Relaxed structures: P63/mmc V2AlC(0001) on R-3 Zn2SiO4(21-31)

18 cells of V2AlC(0001) on 1 of Zn2SiO4(21-31), with [11-20] along [1-10-1]; the film is strained by +1.5% and −3.3% in the plane and +0.6% along its normal. The learned potential PET-MAD placed the film on the substrate, for up to three pairs of terminations. DFT then relaxed up to 6 Å on each side of the interface, with the rest of the substrate held and the rest of the film rigid, and the same atoms of each slab alone.

The interface (36 Al, 36 C, 120 O, 30 Si, 72 V and 60 Zn atoms), relaxed in r2SCAN+rVV10:
354
Lattice="8.6096 0 0 0.6978 14.738 0 0 0 46.08" pbc="T T F"
O 7.141 8.375 6.918
O 7.817 0.298 7.001
O 1.213 3.754 7.201
Zn 0.173 2.161 7.254
O 4.536 7.956 7.286
O 1.685 13.054 7.325
Zn 6.033 0.001 7.43
Zn 7.267 10.04 7.488
O 5.34 13.546 7.464
Zn 2.918 7.164 7.615
O 7.08 3.221 7.734
O 1.406 8.215 7.749
Zn 7.737 5.022 7.931
Si 5.985 7.808 7.905
Si 0.967 14.278 8.045
Zn 2.54 11.674 8.126
O 3.179 5.382 8.342
O 6.326 6.253 8.321
O 6.977 11.639 8.253
O 1.166 0.851 8.41
Si 1.848 4.433 8.531
O 4.32 11.287 8.606
Si 5.53 12.406 8.561
O 5.834 1.226 8.946
O 0.617 5.411 9.022
O 1.19 10.537 8.996
Si 6.517 2.674 9.171
Si 1.399 8.905 9.186
O 6.031 8.813 9.279
Zn 4.874 5.455 9.361
O 8.85 13.689 9.439
Zn 8.43 11.81 9.598
O 2.215 3.345 9.692
O 5.386 3.646 9.826
Zn 4.411 9.733 9.85
O 2.852 8.619 9.921
Zn 0.981 1.905 10.016
O 5.676 13.022 10.073
O 7.785 2.653 10.209
O 8.885 8.294 10.204
Zn 5.361 0.136 10.461
Zn 8.832 6.402 10.613
Zn 3.809 2.963 10.722
Zn 7.222 9.054 10.817
O 4.868 6.451 11.068
O 3.837 1.081 11.198
O 7.708 10.918 11.162
Zn 3.158 7.333 11.333
O 1.235 0.616 11.42
Zn 9.055 14.152 11.36
O 7.311 5.6 11.513
O 1.815 5.985 11.649
O 4.378 10.481 11.731
O 6.723 0.327 11.815
Zn 7.657 3.726 11.832
Zn 5.048 12.319 11.769
Si 2.686 0.438 12.132
Si 6.092 6.483 12.154
O 3.446 3.97 12.337
O 6.654 7.997 12.359
O 3.657 13.584 12.407
Si 7.938 11.569 12.647
O 9.205 12.607 12.595
O 0.8 3.728 12.741
Si 2.067 4.767 12.688
O 6.348 2.752 12.929
O 3.352 8.339 12.977
O 6.559 12.365 12.999
Si 6.622 1.16 13.204
Si 3.913 9.853 13.182
O 2.548 1.247 13.541
Zn 2.351 12.616 13.499
Zn 4.952 3.995 13.566
O 5.649 5.825 13.588
O 8.212 10.373 13.717
O 2.724 10.751 13.86
O 8.049 0.97 13.984
Zn 0.921 2.216 13.979
Zn 6.873 8.998 14.02
O 5.447 0.521 14.132
O 2.291 5.443 14.163
O 5.16 9.877 14.233
Zn 2.771 7.289 14.506
Zn 6.183 13.375 14.609
Zn 1.185 10.063 14.817
Zn 3.899 1.411 14.92
O 2.209 13.561 15.192
O 4.38 3.257 15.263
O 1.223 8.179 15.293
Zn 5.749 6.484 15.446
O 7.231 7.731 15.442
Zn 9.105 14.44 15.405
O 4.644 12.688 15.565
O 7.766 13.065 15.708
O 1.022 2.876 15.838
Zn 1.718 4.705 15.859
O 4.122 7.454 15.884
Zn 5.017 10.822 15.927
Si 8.658 7.54 16.222
Si 3.455 13.586 16.243
O 3.319 0.361 16.448
O 0.809 11.073 16.427
O 0.322 5.948 16.497
Si 4.603 3.934 16.737
O 5.87 4.972 16.684
O 6.773 10.831 16.831
Si 8.039 11.869 16.778
O 3.711 9.855 17.018
O 8.626 0.704 17.066
O 3.224 4.73 17.088
Si 0.578 2.217 17.271
Si 3.984 8.263 17.293
Zn 7.626 4.981 17.588
O 8.52 8.349 17.631
Zn 2.315 11.098 17.655
O 3.011 12.927 17.677
O 4.877 2.738 17.807
O 7.998 3.115 17.949
Zn 3.538 1.363 18.109
O 5.411 8.072 18.073
Zn 6.893 9.319 18.068
O 2.81 7.624 18.221
O 1.824 2.242 18.323
O 8.263 12.546 18.252
Zn 8.743 14.392 18.595
Zn 2.848 5.74 18.698
Zn 6.459 2.428 18.906
Zn 1.262 8.514 19.009
O 7.483 5.926 19.281
O 6.497 0.544 19.382
O 1.742 10.36 19.352
O 3.896 0.096 19.531
Zn 5.77 6.805 19.495
Zn 3.112 13.587 19.536
O 1.309 5.053 19.655
O 4.431 5.43 19.797
O 6.994 9.979 19.927
Zn 7.691 11.808 19.948
Zn 1.682 3.187 20.016
O 1.485 14.556 19.973
Si 8.729 5.95 20.332
Si 6.021 14.643 20.311
O 6.083 3.438 20.516
O 0.681 7.464 20.538
O 6.295 13.051 20.586
Si 1.966 11.036 20.826
O 3.233 12.075 20.773
O 3.438 3.196 20.92
Si 4.704 4.234 20.867
O 0.376 2.219 21.107
O 5.989 7.807 21.155
O 0.587 11.833 21.177
Si 0.645 0.627 21.374
Si 6.56 9.315 21.358
O 5.165 0.708 21.718
Zn 4.997 12.055 21.668
Zn 7.587 3.448 21.792
O 8.281 5.29 21.762
O 2.276 9.832 21.884
O 5.364 10.198 22.043
O 2.084 0.439 22.124
Zn 3.544 1.682 22.129
Zn 0.93 8.47 22.226
O 4.913 4.982 22.301
O 8.783 14.711 22.293
O 7.816 9.345 22.392
Zn 5.371 6.82 22.723
Zn 8.809 12.833 22.797
Zn 3.833 9.533 23.049
Zn 6.529 0.823 23.069
O 4.879 12.94 23.39
O 7.071 2.614 23.495
Zn 3.245 13.912 23.487
Zn 8.404 5.997 23.605
O 1.284 7.25 23.723
O 3.867 7.679 23.713
O 1.842 12.619 23.828
O 3.518 2.448 23.946
Zn 4.278 4.181 23.896
O 7.323 12.203 23.881
O 6.78 6.978 24.056
Zn 7.629 10.322 24.069
Si 6.056 13.029 24.516
Si 2.662 6.988 24.58
O 3.496 10.609 24.61
O 6.556 14.587 24.591
O 8.591 4.396 24.662
O 0.886 10.316 24.72
O 2.966 5.385 24.775
Si 7.265 3.476 24.876
Si 2.105 11.4 24.885
O 5.917 4.389 24.97
O 2.781 0.249 25.117
O 6.281 9.372 25.083
Si 3.235 1.784 25.405
Si 6.575 7.806 25.431
Zn 1.471 4.524 25.972
Zn 4.817 10.339 26.041
O 5.557 12.418 25.956
O 2.387 7.57 26.102
Zn 0.927 9.001 26.146
Zn 6.289 0.758 26.197
O 7.457 2.491 26.181
Zn 2.028 14.294 26.188
O 4.564 1.993 26.345
O 2.064 2.541 26.274
Zn 4.865 5.206 26.335
O 7.949 7.662 26.324
O 2.237 12.184 26.322
O 5.361 7.225 26.367
Al 5.47 12.385 27.838
Al 7.66 2.478 28.048
Al 2.312 7.41 27.996
Al 4.773 2.399 28.143
Al 1.932 2.474 28.124
Al 2.41 12.232 28.128
Al 0.673 4.974 28.242
Al 5.134 7.421 28.186
Al 7.996 7.441 28.158
Al 0.37 0.018 28.301
Al 3.551 4.923 28.326
Al 3.871 9.914 28.291
Al 6.682 10.003 28.349
Al 8.146 12.224 28.331
Al 6.406 4.92 28.382
Al 0.949 9.87 28.372
Al 3.982 14.697 28.363
Al 6.888 14.699 28.396
V 0.554 3.287 30.281
V 3.432 3.286 30.303
V 6.295 3.256 30.307
V 2.124 5.76 30.336
V 0.821 8.184 30.34
V 3.673 8.212 30.285
V 6.56 8.219 30.296
V 1.043 13.108 30.339
V 3.918 13.073 30.334
V 1.891 0.839 30.355
V 4.757 0.816 30.379
V 7.628 0.834 30.372
V 5.01 5.76 30.387
V 7.873 5.753 30.352
V 8.129 10.647 30.45
V 2.385 10.663 30.36
V 5.25 10.692 30.41
V 6.774 13.096 30.398
C 2.026 4.103 31.443
C 3.345 1.648 31.474
C 6.218 1.641 31.493
C 0.481 1.655 31.47
C 4.9 4.096 31.464
C 7.766 4.096 31.453
C 0.722 6.552 31.483
C 3.585 6.571 31.465
C 6.465 6.57 31.477
C 2.282 9.011 31.475
C 5.144 9.016 31.462
C 8.018 8.99 31.5
C 0.975 11.476 31.513
C 3.822 11.467 31.516
C 6.706 11.469 31.54
C 2.512 13.925 31.47
C 5.36 13.922 31.503
C 8.244 13.924 31.498
V 0.402 0.006 32.616
V 3.259 0.003 32.623
V 6.134 0.004 32.635
V 1.938 2.471 32.599
V 4.805 2.463 32.607
V 7.684 2.467 32.605
V 0.626 4.904 32.601
V 3.49 4.912 32.6
V 6.368 4.907 32.609
V 2.185 7.369 32.609
V 5.048 7.381 32.604
V 7.918 7.363 32.612
V 0.879 9.815 32.635
V 3.737 9.814 32.619
V 6.606 9.811 32.634
V 2.418 12.295 32.622
V 5.281 12.29 32.646
V 8.166 12.293 32.645
Al 1.833 0.818 34.776
Al 4.703 0.818 34.776
Al 7.573 0.818 34.776
Al 0.514 3.274 34.776
Al 3.384 3.274 34.776
Al 6.254 3.274 34.776
Al 2.066 5.73 34.776
Al 4.935 5.73 34.776
Al 7.805 5.73 34.776
Al 0.747 8.187 34.776
Al 3.617 8.187 34.776
Al 6.487 8.187 34.776
Al 2.298 10.643 34.776
Al 5.168 10.643 34.776
Al 8.038 10.643 34.776
Al 0.98 13.099 34.776
Al 3.849 13.099 34.776
Al 6.719 13.099 34.776
V 0.383 0.001 36.94
V 3.253 0.001 36.94
V 6.123 0.001 36.94
V 1.934 2.457 36.94
V 4.804 2.457 36.94
V 7.674 2.457 36.94
V 0.616 4.914 36.94
V 3.485 4.914 36.94
V 6.355 4.914 36.94
V 2.167 7.37 36.94
V 5.037 7.37 36.94
V 7.906 7.37 36.94
V 0.848 9.826 36.94
V 3.718 9.826 36.94
V 6.588 9.826 36.94
V 2.399 12.283 36.94
V 5.269 12.283 36.94
V 8.139 12.283 36.94
C 0.468 1.639 38.087
C 3.338 1.639 38.087
C 6.208 1.639 38.087
C 2.019 4.096 38.087
C 4.889 4.096 38.087
C 7.759 4.096 38.087
C 0.701 6.552 38.087
C 3.571 6.552 38.087
C 6.44 6.552 38.087
C 2.252 9.008 38.087
C 5.122 9.008 38.087
C 7.992 9.008 38.087
C 0.933 11.465 38.087
C 3.803 11.465 38.087
C 6.673 11.465 38.087
C 2.484 13.921 38.087
C 5.354 13.921 38.087
C 8.224 13.921 38.087
V 1.873 0.825 39.169
V 4.743 0.825 39.169
V 7.613 0.825 39.169
V 0.554 3.281 39.169
V 3.424 3.281 39.169
V 6.294 3.281 39.169
V 2.106 5.737 39.169
V 4.975 5.737 39.169
V 7.845 5.737 39.169
V 0.787 8.194 39.169
V 3.657 8.194 39.169
V 6.527 8.194 39.169
V 2.338 10.65 39.169
V 5.208 10.65 39.169
V 8.078 10.65 39.169
V 1.02 13.106 39.169
V 3.889 13.106 39.169
V 6.759 13.106 39.169

The strained slab of P63/mmc V2AlC(0001) alone (36 Al, 36 C and 72 V atoms), relaxed in r2SCAN+rVV10:
144
Lattice="8.6096 0 0 0.6978 14.738 0 0 0 25.6" pbc="T T F"
Al 0.438 0.011 7.339
Al 3.308 0.011 7.339
Al 6.178 0.011 7.339
Al 1.989 2.467 7.339
Al 4.859 2.467 7.339
Al 7.729 2.467 7.339
Al 0.67 4.923 7.339
Al 3.54 4.923 7.339
Al 6.41 4.923 7.339
Al 2.222 7.38 7.339
Al 5.092 7.38 7.339
Al 7.962 7.38 7.339
Al 0.903 9.836 7.339
Al 3.773 9.836 7.339
Al 6.643 9.836 7.339
Al 2.454 12.292 7.339
Al 5.324 12.292 7.339
Al 8.194 12.292 7.339
V 1.889 0.834 9.499
V 4.759 0.834 9.499
V 7.628 0.834 9.5
V 0.57 3.29 9.499
V 3.44 3.29 9.499
V 6.31 3.29 9.5
V 2.121 5.746 9.499
V 4.991 5.746 9.499
V 7.861 5.746 9.5
V 0.803 8.203 9.499
V 3.672 8.203 9.499
V 6.542 8.203 9.499
V 2.354 10.659 9.499
V 5.224 10.659 9.499
V 8.094 10.659 9.5
V 1.035 13.115 9.499
V 3.905 13.115 9.5
V 6.775 13.115 9.5
C 0.478 1.647 10.631
C 3.348 1.647 10.631
C 6.218 1.647 10.631
C 2.03 4.103 10.631
C 4.9 4.103 10.631
C 7.769 4.103 10.631
C 0.711 6.559 10.631
C 3.581 6.559 10.631
C 6.451 6.559 10.631
C 2.262 9.016 10.631
C 5.132 9.016 10.631
C 8.002 9.016 10.631
C 0.944 11.472 10.631
C 3.813 11.472 10.631
C 6.683 11.472 10.631
C 2.495 13.928 10.631
C 5.365 13.928 10.631
C 8.235 13.928 10.631
V 0.389 0.004 11.765
V 3.259 0.004 11.765
V 6.128 0.004 11.765
V 1.94 2.461 11.765
V 4.81 2.461 11.765
V 7.68 2.461 11.765
V 0.621 4.917 11.765
V 3.491 4.917 11.765
V 6.361 4.917 11.765
V 2.173 7.373 11.765
V 5.043 7.373 11.765
V 7.912 7.373 11.765
V 0.854 9.829 11.765
V 3.724 9.829 11.765
V 6.594 9.829 11.765
V 2.405 12.286 11.765
V 5.275 12.286 11.765
V 8.145 12.286 11.765
Al 1.826 0.819 13.922
Al 4.696 0.819 13.922
Al 7.566 0.819 13.922
Al 0.508 3.276 13.922
Al 3.378 3.276 13.922
Al 6.247 3.276 13.922
Al 2.059 5.732 13.922
Al 4.929 5.732 13.922
Al 7.799 5.732 13.922
Al 0.74 8.188 13.922
Al 3.61 8.188 13.922
Al 6.48 8.188 13.922
Al 2.292 10.645 13.922
Al 5.162 10.645 13.922
Al 8.031 10.645 13.922
Al 0.973 13.101 13.922
Al 3.843 13.101 13.922
Al 6.713 13.101 13.922
V 0.376 0.003 16.086
V 3.246 0.003 16.086
V 6.116 0.003 16.086
V 1.928 2.459 16.086
V 4.798 2.459 16.086
V 7.667 2.459 16.086
V 0.609 4.915 16.086
V 3.479 4.915 16.086
V 6.349 4.915 16.086
V 2.16 7.372 16.086
V 5.03 7.372 16.086
V 7.9 7.372 16.086
V 0.842 9.828 16.086
V 3.711 9.828 16.086
V 6.581 9.828 16.086
V 2.393 12.284 16.086
V 5.263 12.284 16.086
V 8.133 12.284 16.086
C 0.462 1.641 17.233
C 3.331 1.641 17.233
C 6.201 1.641 17.233
C 2.013 4.097 17.233
C 4.883 4.097 17.233
C 7.753 4.097 17.233
C 0.694 6.554 17.233
C 3.564 6.554 17.233
C 6.434 6.554 17.233
C 2.245 9.01 17.233
C 5.115 9.01 17.233
C 7.985 9.01 17.233
C 0.927 11.466 17.233
C 3.797 11.466 17.233
C 6.666 11.466 17.233
C 2.478 13.923 17.233
C 5.348 13.923 17.233
C 8.218 13.923 17.233
V 1.866 0.827 18.315
V 4.736 0.827 18.315
V 7.606 0.827 18.315
V 0.548 3.283 18.315
V 3.418 3.283 18.315
V 6.287 3.283 18.315
V 2.099 5.739 18.315
V 4.969 5.739 18.315
V 7.839 5.739 18.315
V 0.78 8.195 18.315
V 3.65 8.195 18.315
V 6.52 8.195 18.315
V 2.332 10.652 18.315
V 5.202 10.652 18.315
V 8.071 10.652 18.315
V 1.013 13.108 18.315
V 3.883 13.108 18.315
V 6.753 13.108 18.315
